Relaxed crystal structures

Tl2CuVSe4 (Fddd), relaxed in r2SCAN+rVV10:
{"group": "Fddd", "origin": 1, "cell": {"a": 5.563, "b": 13.355, "c": 22.702}, "sites": [["Cu", "8a", 0, 0, 0], ["V", "8b", 0, 0, 0.5], ["Tl", "16g", 0, 0, 0.3199], ["Se", "32h", 0.2686, 0.1002, 0.0588]]}

Tl2CuVSe4 (Fddd), relaxed in r2SCAN+rVV10:
{"group": "Fddd", "origin": 1, "cell": {"a": 5.522, "b": 13.162, "c": 23.272}, "sites": [["V", "8a", 0, 0, 0], ["Cu", "8b", 0, 0, 0.5], ["Tl", "16g", 0, 0, 0.315], ["Se", "32h", 0.2363, 0.1019, 0.0573]]}

Tl2CuVSe4 (C2), relaxed in r2SCAN+rVV10:
{"group": "C2", "cell": {"a": 12.037, "b": 5.488, "c": 7.14, "beta": 119.14}, "sites": [["V", "2a", 0, 0.25, 0], ["Cu", "2a", 0, 0.7486, 0], ["Tl", "4c", 0.3249, 0.0009, 0.367], ["Se", "4c", 0.0399, 0.0146, 0.2916], ["Se", "4c", 0.1771, 0.4831, 0.0892]]}

CuIn2VSe4 (C2), relaxed in r2SCAN+rVV10:
{"group": "C2", "cell": {"a": 11.854, "b": 5.471, "c": 7.268, "beta": 121.5}, "sites": [["V", "2a", 0, 0.25, 0], ["Cu", "2a", 0, 0.7481, 0], ["In", "4c", 0.3338, 0.0265, 0.3599], ["Se", "4c", 0.0642, 0.0145, 0.3014], ["Se", "4c", 0.1807, 0.4804, 0.0746]]}

Tl2CuVSe4 (P2/c), relaxed in r2SCAN+rVV10:
{"group": "P2/c", "cell": {"a": 7.171, "b": 5.476, "c": 12.008, "beta": 118.7}, "sites": [["V", "2e", 0, -0.0105, 0.25], ["Cu", "2e", 0, 0.4907, 0.25], ["Tl", "4g", 0.362, 0.7531, 0.0729], ["Se", "4g", 0.2884, 0.7753, 0.7866], ["Se", "4g", 0.0888, 0.2439, 0.9272]]}

Tl2CuVSe4 (C2/c), relaxed in r2SCAN+rVV10:
{"group": "C2/c", "cell": {"a": 12.015, "b": 5.486, "c": 14.328, "beta": 118.96}, "sites": [["V", "4e", 0, 0.2602, 0.25], ["Cu", "4e", 0, 0.7585, 0.25], ["Tl", "8f", 0.3241, -0.0071, 0.4317], ["Se", "8f", 0.0392, 0.0256, 0.3951], ["Se", "8f", 0.1773, 0.4919, 0.2936]]}

Tl2CuVSe4 (C2221), relaxed in r2SCAN+rVV10:
{"group": "C222_1", "cell": {"a": 13.485, "b": 5.496, "c": 11.099}, "sites": [["V", "4a", 0.1562, 0, 0], ["Cu", "4a", 0.6607, 0, 0], ["Tl", "8c", 0.3927, 0.741, 0.1361], ["Se", "8c", 0.257, 0.2312, 0.124], ["Se", "8c", 0.0567, 0.7619, 0.1156]]}

CuAu2NbSe4 (P-42m), relaxed in r2SCAN+rVV10:
{"group": "P-42m", "cell": {"a": 5.94, "c": 5.709}, "sites": [["Nb", "1a", 0, 0, 0], ["Cu", "1c", 0, 0, 0.5], ["Au", "2e", 0.5, 0, 0], ["Se", "4n", 0.2362, 0.2362, 0.2648]]}

Tl2CuVSe4 (C2), relaxed in r2SCAN+rVV10:
{"group": "C2", "cell": {"a": 7.405, "b": 11.269, "c": 5.538, "beta": 114.49}, "sites": [["V", "2a", 0, 0, 0], ["Cu", "2b", 0, 0.0079, 0.5], ["Tl", "2a", 0, 0.3622, 0], ["Tl", "2b", 0, 0.6316, 0.5], ["Se", "4c", 0.1999, 0.1217, 0.8833], ["Se", "4c", 0.1981, 0.8853, 0.3518]]}

Tl2CuVSe4 (C2/c), relaxed in r2SCAN+rVV10:
{"group": "C2/c", "cell": {"a": 13.411, "b": 5.531, "c": 12.207, "beta": 113.07}, "sites": [["V", "4e", 0, 0.0535, 0.25], ["Cu", "4e", 0, 0.5531, 0.25], ["Tl", "8f", 0.1831, 0.8268, 0.1052], ["Se", "8f", 0.148, 0.8204, 0.3546], ["Se", "8f", 0.0407, 0.2858, 0.1176]]}

Tl2CuVSe4 (Pmn21), relaxed in r2SCAN+rVV10:
{"group": "Pmn2_1", "cell": {"a": 10.932, "b": 7.005, "c": 5.474}, "sites": [["V", "2a", 0, 0.1848, 0.25], ["Cu", "2a", 0, 0.1846, 0.7482], ["Se", "2a", 0, 0.4531, 0.0154], ["Se", "2a", 0, 0.9182, 0.0177], ["Se", "4b", 0.1754, 0.1775, 0.4853], ["Tl", "4b", 0.3205, 0.2926, -0.0204]]}

Na2CuVSe4 (C2), relaxed in r2SCAN+rVV10:
{"group": "C2", "cell": {"a": 13.586, "b": 5.477, "c": 6.239, "beta": 123.37}, "sites": [["V", "2a", 0, 0.25, 0], ["Cu", "2a", 0, 0.7497, 0], ["Na", "4c", 0.309, 0.0234, 0.3878], ["Se", "4c", 0.0844, 0.0176, 0.3638], ["Se", "4c", 0.1436, 0.486, 0.0147]]}
